Relaxed structures: I4/mcm KInTe2(211) on R-3 SbI3(10-11)

2 cells of KInTe2(211) on 3 of SbI3(10-11), with [1-1-1] along [1-210]; the film is strained by +4.8% and −3.6% in the plane and +0.0% along its normal. The learned potential PET-MAD placed the film on the substrate, for up to three pairs of terminations. DFT then relaxed up to 6 Å on each side of the interface, with the rest of the substrate held and the rest of the film rigid, and the same atoms of each slab alone.

The interface (54 I, 28 In, 28 K, 18 Sb and 56 Te atoms), relaxed in r2SCAN+rVV10:
184
Lattice="7.4315 0 0 -3.7157 21.7159 0 0 0 56" pbc="T T F"
I 2.483 4.489 7.38
I -1.232 11.727 7.38
I 2.483 18.966 7.38
I 4.871 1.205 8.451
I 1.156 8.444 8.451
I -2.56 15.682 8.451
Sb 3.454 6.519 8.972
Sb -0.262 13.757 8.972
Sb 3.454 20.996 8.972
I 6.118 5.066 9.544
I 2.403 12.304 9.544
I -1.313 19.543 9.544
I 1.197 1.866 10.579
I 4.913 9.104 10.579
I 1.197 16.343 10.579
Sb 3.475 0.235 10.977
Sb -0.241 7.474 10.977
Sb 3.475 14.712 10.977
I 2.492 5.694 11.465
I -1.223 12.932 11.465
I 2.492 20.171 11.465
I 4.919 2.458 12.572
I 1.203 9.697 12.572
I -2.512 16.936 12.572
I 6.228 6.297 13.58
I 2.512 13.535 13.58
I -1.203 20.774 13.58
I 1.276 3.093 14.618
I 4.992 10.332 14.618
I 1.276 17.57 14.618
Sb 3.716 1.423 15.116
Sb 0 8.662 15.116
Sb 3.716 15.9 15.116
I 2.479 6.952 15.69
I -1.237 14.19 15.69
I 2.479 21.429 15.69
I 4.952 3.711 16.608
I 1.237 10.95 16.608
I -2.479 18.188 16.608
Sb 0 2.001 17.183
Sb 3.716 9.24 17.183
Sb 0 16.478 17.183
I 2.44 0.331 17.681
I -1.276 7.569 17.681
I 2.44 14.808 17.681
I 1.203 4.366 18.719
I 4.919 11.604 18.719
I 1.203 18.843 18.719
I 6.23 0.96 19.691
I -1.298 15.392 19.651
I 2.642 8.255 19.817
I 5.014 4.93 20.698
I -2.578 19.4 20.764
I 1.264 12.284 20.968
Sb -0.112 17.757 21.14
Sb -0.029 3.407 21.256
Sb 4.021 10.561 21.334
I 2.376 16.129 21.64
I -1.043 9.066 21.828
I 2.527 1.637 22.089
I 1.15 20.088 22.522
I 1.161 5.649 22.754
I 5.082 12.97 22.854
Sb 3.498 18.41 23.452
Sb 3.731 3.987 23.604
Sb 0.38 11.614 23.599
I 6.239 2.45 23.906
I 2.526 9.607 23.949
I -1.321 16.839 23.929
I 4.681 6.696 24.333
I -3.164 20.908 24.55
I 1.66 13.855 24.715
K -0.112 21.634 25.288
Te 2.374 17.599 26.25
K 4.267 11.468 26.362
Te 3.503 3.421 26.48
In 2.98 6.161 26.66
Te 0.249 6.592 26.699
In -2.365 16.902 26.887
Te 0.324 11.127 27.256
Te 5.996 0.503 27.44
Te -1.596 14.451 27.53
Te -1.412 19.258 27.996
K 0.455 3.228 28.129
Te 3.997 8.297 28.127
In 3.235 19.726 28.131
K 2.136 14.101 28.234
In 1.179 8.67 28.315
K 5.872 5.856 29.931
In -0.787 11.3 29.881
K 0.102 16.645 29.936
In 4.801 0.39 29.953
Te 3.855 11.618 30.146
Te 2.026 0.777 30.157
Te 2.014 5.421 30.667
Te 3.817 16.266 30.662
Te 2.094 19.59 30.732
Te 0.162 8.87 30.927
Te 5.756 2.619 31.395
Te 0.182 13.477 31.395
In 2.949 2.97 31.661
K 3.848 8.401 31.659
In 4.806 13.828 31.661
K -1.726 19.259 31.659
K 0.087 0.119 33.314
In 0.986 5.54 33.309
K 1.945 10.977 33.314
In 2.844 16.398 33.309
Te 5.612 5.893 33.57
Te 0.038 16.751 33.57
Te -1.794 10.521 34.084
Te 0.064 21.379 34.084
Te 1.952 3.096 34.301
Te 3.81 13.954 34.301
Te 1.971 7.723 34.809
Te 3.828 18.581 34.809
K 5.636 2.647 35.073
In -0.836 8.075 35.075
K 0.063 13.505 35.073
In 1.022 18.933 35.075
K 3.733 5.224 36.728
In 4.633 10.644 36.723
K -1.841 16.082 36.728
In -0.941 21.502 36.723
Te 7.4 0.14 36.984
Te 1.827 10.998 36.984
Te -0.005 4.768 37.498
Te 1.852 15.626 37.498
Te 5.598 8.2 37.715
Te 0.025 19.058 37.715
Te 3.759 1.97 38.223
Te -1.814 12.828 38.223
In 0.952 2.321 38.489
K 1.851 7.752 38.487
In 2.81 13.179 38.489
K 3.709 18.61 38.487
In 6.421 4.891 40.137
K -0.052 10.329 40.142
In 0.848 15.749 40.137
K 1.806 21.186 40.142
Te 3.616 5.244 40.398
Te -1.958 16.102 40.398
Te 3.641 9.873 40.912
Te -1.932 20.731 40.912
Te -0.044 2.447 41.129
Te 1.814 13.305 41.129
Te -0.026 7.075 41.637
Te 1.832 17.933 41.637
K 3.64 1.999 41.901
In 4.599 7.426 41.903
K -1.933 12.857 41.901
In -0.975 18.284 41.903
K 1.737 4.575 43.556
In 2.636 9.996 43.551
K 3.595 15.433 43.556
In -2.937 20.854 43.551
Te -0.169 10.349 43.812
Te 1.689 21.207 43.812
Te 5.443 4.137 44.34
Te -0.131 14.995 44.34
Te 3.612 7.559 44.537
Te -1.962 18.417 44.537
Te 1.704 1.363 45.029
Te 3.562 12.221 45.029
In 6.323 1.662 45.335
K -0.086 7.171 45.344
In 0.749 12.52 45.335
K 1.772 18.029 45.344
K 5.349 9.759 46.88
K -0.225 20.617 46.88
In 4.499 4.27 46.992
In -1.074 15.128 46.992
Te 1.694 4.713 47.227
Te 3.551 15.571 47.227
Te 5.284 1.775 47.983
In 2.874 7.101 48.032
Te 1.629 9.431 48.007
Te -0.289 12.633 47.983
In -2.7 17.959 48.032
Te 3.487 20.288 48.007
Te 5.533 6.472 48.424
Te -0.04 17.329 48.424
K 1.346 1.618 48.62
K 3.203 12.476 48.62

The strained slab of I4/mcm KInTe2(211) alone (28 In, 28 K and 56 Te atoms), relaxed in r2SCAN+rVV10:
112
Lattice="7.4315 0 0 -3.7157 21.7159 0 0 0 35.84" pbc="T T F"
K 4.266 11.343 6.85
K 2.411 0.483 6.851
Te 0.101 6.508 7.076
Te 1.959 17.366 7.077
Te 3.973 3.547 7.547
In 2.746 5.88 7.516
Te -1.599 14.404 7.546
In -2.828 16.736 7.518
Te 5.877 0.325 7.554
Te 0.302 11.182 7.555
Te 3.893 8.277 8.331
Te -1.68 19.134 8.332
K 0.234 3.21 8.63
In 1.089 8.695 8.556
K 2.088 14.067 8.631
In 2.948 19.553 8.556
In 4.836 0.45 10.189
K 5.695 5.808 10.178
In -0.738 11.308 10.19
K 0.125 16.667 10.179
Te 2.03 0.754 10.489
Te 3.888 11.612 10.489
Te 1.986 5.411 10.998
Te 3.844 16.269 10.998
Te 0.146 8.839 11.206
Te 2.004 19.698 11.205
Te 5.763 2.621 11.718
Te 0.19 13.479 11.718
In 2.956 2.973 11.984
K 3.856 8.403 11.981
In 4.814 13.83 11.984
K -1.718 19.261 11.981
K 0.094 0.122 13.637
In 0.994 5.542 13.631
K 1.952 10.979 13.637
In 2.852 16.4 13.631
Te 5.62 5.896 13.892
Te 0.046 16.753 13.892
Te -1.786 10.524 14.406
Te 0.072 21.382 14.406
Te 1.96 3.098 14.624
Te 3.818 13.956 14.624
Te 1.978 7.726 15.132
Te 3.836 18.584 15.132
K 5.644 2.65 15.395
In -0.829 8.077 15.398
K 0.071 13.508 15.395
In 1.029 18.935 15.398
In 4.641 10.647 17.045
In -0.933 21.505 17.045
K 3.741 5.226 17.051
K -1.833 16.084 17.051
Te -0.023 0.142 17.306
Te 1.835 11 17.306
Te 0.002 4.77 17.82
Te 1.86 15.628 17.82
Te 5.606 8.203 18.038
Te 0.033 19.061 18.038
Te 3.767 1.973 18.546
Te -1.807 12.831 18.546
In 0.96 2.324 18.812
K 1.859 7.755 18.809
In 2.818 13.182 18.812
K 3.717 18.613 18.809
In 6.429 4.894 20.459
K -0.044 10.331 20.465
In 0.856 15.752 20.459
K 1.814 21.189 20.465
Te 3.623 5.247 20.72
Te -1.95 16.105 20.72
Te 3.649 9.875 21.234
Te -1.925 20.733 21.234
Te -0.036 2.45 21.452
Te 1.821 13.308 21.452
Te -0.018 7.077 21.96
Te 1.84 17.935 21.96
K 3.648 2.001 22.223
In 4.607 7.429 22.226
K -1.926 12.859 22.223
In -0.967 18.287 22.226
K 1.745 4.578 23.878
In 2.644 9.998 23.873
K 3.602 15.436 23.878
In -2.929 20.856 23.873
Te -0.162 10.352 24.134
Te 1.696 21.21 24.134
Te 5.451 4.14 24.662
Te -0.123 14.998 24.662
Te 3.62 7.562 24.859
Te -1.954 18.42 24.859
Te 1.712 1.365 25.352
Te 3.57 12.223 25.352
In 6.331 1.664 25.657
K -0.078 7.174 25.666
In 0.757 12.522 25.657
K 1.78 18.032 25.666
K 5.356 9.761 27.203
K -0.217 20.619 27.203
In 4.507 4.272 27.314
In -1.067 15.13 27.314
Te 1.701 4.716 27.55
Te 3.559 15.574 27.55
Te 5.292 1.778 28.306
Te 1.637 9.433 28.329
Te -0.281 12.636 28.306
Te 3.494 20.291 28.329
In 2.881 7.104 28.355
In -2.692 17.962 28.355
Te 5.541 6.474 28.746
Te -0.033 17.332 28.746
K 1.353 1.621 28.942
K 3.211 12.479 28.942

The interface (54 I, 28 In, 28 K, 18 Sb and 56 Te atoms), relaxed in r2SCAN+rVV10:
184
Lattice="7.4315 0 0 -3.7157 21.7159 0 0 0 57.6" pbc="T T F"
I 1.231 0.634 7.033
I 4.947 7.873 7.033
I 1.231 15.112 7.033
I 5.016 1.2 9.1
I 1.3 8.438 9.1
I -2.415 15.677 9.1
Sb 3.906 7 9.424
Sb 0.19 14.238 9.424
Sb -3.526 21.477 9.424
I 6.288 5.059 10.126
I 2.572 12.298 10.126
I -1.143 19.536 10.126
I 1.198 1.8 11.047
I 4.914 9.038 11.047
I 1.198 16.277 11.047
Sb 0.161 7.197 11.692
Sb 3.876 14.436 11.692
Sb 0.161 21.675 11.692
I 2.444 5.616 12.232
I -1.272 12.854 12.232
I 2.444 20.093 12.232
I 4.919 2.458 13.208
I 1.203 9.697 13.208
I -2.512 16.936 13.208
I 6.228 6.297 14.216
I 2.512 13.535 14.216
I -1.203 20.774 14.216
I 1.276 3.093 15.253
I 4.992 10.332 15.253
I 1.276 17.57 15.253
Sb 3.716 1.423 15.752
Sb 0 8.662 15.752
Sb 3.716 15.9 15.752
I 2.479 6.952 16.326
I -1.237 14.19 16.326
I 2.479 21.429 16.326
I 4.952 3.711 17.244
I 1.237 10.95 17.244
I -2.479 18.188 17.244
Sb 0 2.001 17.818
Sb 3.716 9.24 17.818
Sb 0 16.478 17.818
I 2.44 0.331 18.317
I -1.276 7.569 18.317
I 2.44 14.808 18.317
I 1.203 4.366 19.354
I 4.919 11.604 19.354
I 1.203 18.843 19.354
I -1.202 15.423 20.348
I 6.271 0.921 20.351
I 2.535 8.163 20.358
I 1.293 12.248 21.294
I -2.424 19.486 21.344
I 5.048 4.977 21.592
Sb 3.589 10.67 21.831
Sb -0.051 3.373 21.898
Sb -0.147 17.919 21.854
I 2.713 1.578 22.191
I 2.577 16.039 22.305
I -1.126 8.863 22.357
I 4.877 12.797 23.438
I 1.289 5.358 23.636
I 1.117 19.964 23.594
Sb -0.156 10.867 24.037
Sb 3.536 17.893 24.139
Sb 3.659 3.267 24.187
I 6.298 1.98 24.438
I 2.39 9.39 24.483
I -1.28 16.602 24.525
I 2.61 1.56 26.183
I -1.388 9.824 26.296
I 2.369 16.689 26.364
K -0.413 19.41 27.663
K 1.216 8.44 28.231
Te 6.239 2.373 28.642
Te 4.322 13.229 28.625
In 1.512 2.92 28.942
Te 2.68 5.303 29.022
Te 4.531 8.528 29.227
In -0.484 13.855 29.152
Te 2.65 19.482 29.2
Te 0.645 16.258 29.309
Te 2.549 0.505 29.937
Te 0.688 11.47 29.93
K 6.417 5.665 30.137
In 5.307 11.047 30.148
K 4.474 16.65 30.117
In 7.173 0.228 30.207
K 4.34 3.109 31.714
In 3.439 8.475 31.832
K 2.529 13.973 31.763
In 1.569 19.345 31.808
Te 0.647 8.144 32.054
Te -1.218 19.008 32.093
Te 0.625 3.495 32.583
Te -1.242 14.358 32.579
Te 6.194 0.091 32.839
Te 4.355 10.951 32.799
Te 4.391 6.291 33.304
Te 2.533 17.149 33.304
K 2.483 0.509 33.568
In 1.584 5.939 33.571
K 0.625 11.367 33.568
In -0.274 16.797 33.571
In -0.378 3.37 35.218
K -1.278 8.79 35.223
In -2.236 14.228 35.218
K -3.136 19.648 35.223
Te 4.247 3.016 35.479
Te 2.389 13.874 35.479
Te 2.415 9.246 35.993
Te 0.557 20.104 35.993
Te 0.588 5.814 36.21
Te -1.27 16.672 36.21
Te 0.606 1.186 36.718
Te -1.252 12.044 36.718
In 5.231 0.835 36.985
K 4.272 6.262 36.982
In 3.373 11.693 36.985
K 2.414 17.12 36.982
K 2.369 3.686 38.637
In 1.41 9.123 38.632
K 0.511 14.544 38.637
In -0.447 19.981 38.632
Te -1.395 8.77 38.893
Te -3.253 19.628 38.893
Te 6.062 4.141 39.407
Te 4.204 14.999 39.407
Te 4.234 0.709 39.624
Te 2.376 11.567 39.624
Te 2.395 6.939 40.132
Te 0.537 17.797 40.132
K 0.487 1.157 40.396
In -0.412 6.588 40.399
K -1.371 12.015 40.396
In -2.27 17.446 40.399
In 5.057 4.018 42.046
In 3.199 14.876 42.046
K 4.157 9.439 42.051
K 2.3 20.297 42.051
Te 2.251 3.665 42.307
Te 0.393 14.523 42.307
Te 0.419 9.895 42.821
Te -1.439 20.753 42.821
Te 6.023 6.462 43.038
Te 4.165 17.32 43.038
Te 6.041 1.835 43.546
Te 4.183 12.693 43.546
In 3.235 1.483 43.813
K 2.276 6.91 43.81
In 1.377 12.341 43.813
K 0.418 17.768 43.81
K 0.372 4.334 45.465
In -0.586 9.772 45.46
K -1.485 15.192 45.465
In -2.444 20.63 45.46
Te 4.04 9.418 45.721
Te 2.182 20.276 45.721
Te 4.078 4.772 46.249
Te 2.22 15.63 46.249
Te 2.248 1.35 46.446
Te 0.39 12.208 46.446
Te 0.34 7.546 46.939
Te -1.518 18.404 46.939
In 4.959 7.248 47.244
In 3.101 18.106 47.244
K 5.981 1.738 47.253
K 4.123 12.596 47.253
K 2.126 10.008 48.79
K 0.268 20.866 48.79
In 3.135 4.639 48.901
In 1.277 15.497 48.901
Te 0.329 4.196 49.137
Te -1.529 15.054 49.137
In 1.509 1.808 49.941
Te 3.92 7.134 49.892
Te -1.594 10.337 49.916
In -0.349 12.666 49.941
Te 2.062 17.992 49.892
Te -3.451 21.195 49.916
Te 4.169 2.438 50.333
Te 2.311 13.296 50.333
K -0.019 7.291 50.529
K -1.877 18.149 50.529
